Relaxed surfaces of Ga2TiO5 (Cmcm)

Miller indices refer to the conventional cell with roughly a = 3.7 Å, b = 9.9 Å, c = 10.1 Å. A slab's termination, or an adsorbate's site, needn't be the most stable one. Unless it was free, the lattice is the bulk crystal's, which may come from another functional.

A (011) slab (12 Ga, 30 O and 6 Ti atoms), relaxed in r2SCAN with the first 18 atoms held:
48
Lattice="3.6171 0 0 0 14.008 0 0 0 24.9898" pbc="T T F"
O 0 9.907 10.637
Ga 1.809 3.967 10.851
O 1.809 6.084 11.112
O 0 4.22 11.36
Ga 0 6.337 11.621
O 1.809 0.397 11.835
O 0 12.015 12.165
Ga 1.809 12.518 12.428
O 0 8.031 12.477
Ti 0 9.879 12.484
O 1.809 3.372 12.991
O 1.809 10.367 12.982
Ga 1.809 1.221 13.545
Ti 0 3.86 13.489
O 0 5.708 13.496
O 0 1.724 13.808
O 1.809 13.341 14.138
Ga 0 7.402 14.353
O 1.809 0.789 7.35
O 0 2.83 7.441
Ga 0 0.935 7.571
Ga 1.809 3.219 8.006
O 0 10.973 8.278
O 1.809 5.011 8.482
O 1.809 8.437 8.476
Ga 0 9.254 8.83
Ti 1.809 6.66 9.209
O 0 0.335 9.394
O 0 7.026 9.621
O 1.809 2.459 9.742
Ga 0 11.71 9.953
Ti 1.809 0.477 10.075
O 1.809 12.492 10.151
O 1.809 7.513 14.768
O 0 9.447 14.771
O 0 3.885 15.259
O 1.809 1.42 15.618
Ga 1.809 9.732 15.589
Ti 1.809 13.242 15.988
O 1.809 11.496 16.076
Ga 0 1.791 16.152
O 0 6.581 16.268
O 0 13.758 16.488
Ti 1.809 7.004 16.675
Ga 0 4.492 17.103
O 1.809 8.691 17.162
O 1.809 5.233 17.498
O 0 2.778 17.672

A (043) slab (24 Ga, 60 O and 12 Ti atoms), relaxed in r2SCAN:
96
Lattice="3.6171 0 0 1.8086 24.8295 0 0 0 27.5295" pbc="T T F"
O 3.617 16.523 7.636
O 1.809 24.513 7.617
O 3.617 22.794 7.68
Ga 1.809 22.423 7.815
O 1.809 20.52 7.883
Ti 1.809 0.091 8.14
O 1.809 1.871 8.195
Ga 1.809 16.686 8.154
O 1.809 11.679 9.315
O 3.617 13.389 9.332
O 1.809 18.176 9.339
Ga 1.809 3.188 9.429
Ga 3.617 11.274 9.502
Ti 1.809 20.018 9.541
O 3.617 9.364 9.598
O 1.809 5.135 9.681
Ti 1.809 13.771 9.84
O 1.809 15.611 9.835
O 1.809 22.256 9.799
O 3.617 3.355 9.919
O 3.617 24.463 9.914
O 3.617 20.451 10.269
Ga 3.617 22.503 10.309
Ga 3.617 5.366 10.353
Ga 1.809 17.217 11.004
O 3.617 7.032 11.262
Ti 3.617 8.911 11.27
O 1.809 2.38 11.43
O 3.617 11.165 11.474
O 1.809 13.359 11.59
O 3.617 17.254 11.616
Ga 1.809 0.172 11.73
O 1.809 19.192 11.766
O 1.809 9.377 11.893
O 3.617 0.652 12.038
Ti 3.617 2.794 11.974
Ga 1.809 11.368 12.011
O 3.617 23.077 12.068
O 3.617 4.639 12.177
Ga 3.617 19.452 12.297
Ga 3.617 6.308 13.116
O 1.809 16.153 13.122
Ga 1.809 13.995 13.383
O 3.617 20.931 13.525
Ti 3.617 16.62 13.615
O 3.617 8.202 13.744
O 1.809 12.006 13.738
O 3.617 14.416 13.694
O 1.809 0.117 13.836
O 3.617 2.527 13.792
O 1.809 6.331 13.785
Ti 3.617 22.742 13.915
O 3.617 18.432 14.005
Ga 3.617 0.538 14.147
Ga 1.809 8.224 14.413
O 1.809 23.209 14.408
Ga 3.617 19.911 15.233
O 1.809 9.894 15.352
Ga 3.617 3.165 15.518
O 1.809 13.881 15.491
O 3.617 16.285 15.461
O 3.617 5.156 15.636
Ti 1.809 11.739 15.556
Ga 3.617 14.361 15.8
O 1.809 20.17 15.763
O 3.617 1.174 15.939
O 3.617 22.108 15.913
O 1.809 3.368 16.055
O 3.617 12.153 16.099
Ti 1.809 5.622 16.259
O 1.809 7.501 16.267
Ga 1.809 22.145 16.526
Ga 1.809 9.167 17.176
Ga 3.617 16.859 17.22
O 3.617 18.912 17.261
O 1.809 11.178 17.61
O 3.617 14.9 17.615
Ti 3.617 0.762 17.69
O 1.809 17.106 17.73
O 1.809 23.751 17.694
O 3.617 9.398 17.848
O 1.809 5.169 17.931
Ga 1.809 3.259 18.028
Ti 1.809 19.344 17.988
Ga 3.617 11.345 18.101
O 1.809 1.144 18.197
O 3.617 2.853 18.214
O 1.809 21.186 18.19
O 3.617 12.662 19.335
Ti 3.617 14.442 19.39
Ga 1.809 22.677 19.376
O 1.809 18.842 19.646
Ga 1.809 16.94 19.714
O 3.617 16.569 19.85
O 1.809 14.85 19.913
O 3.617 22.84 19.893
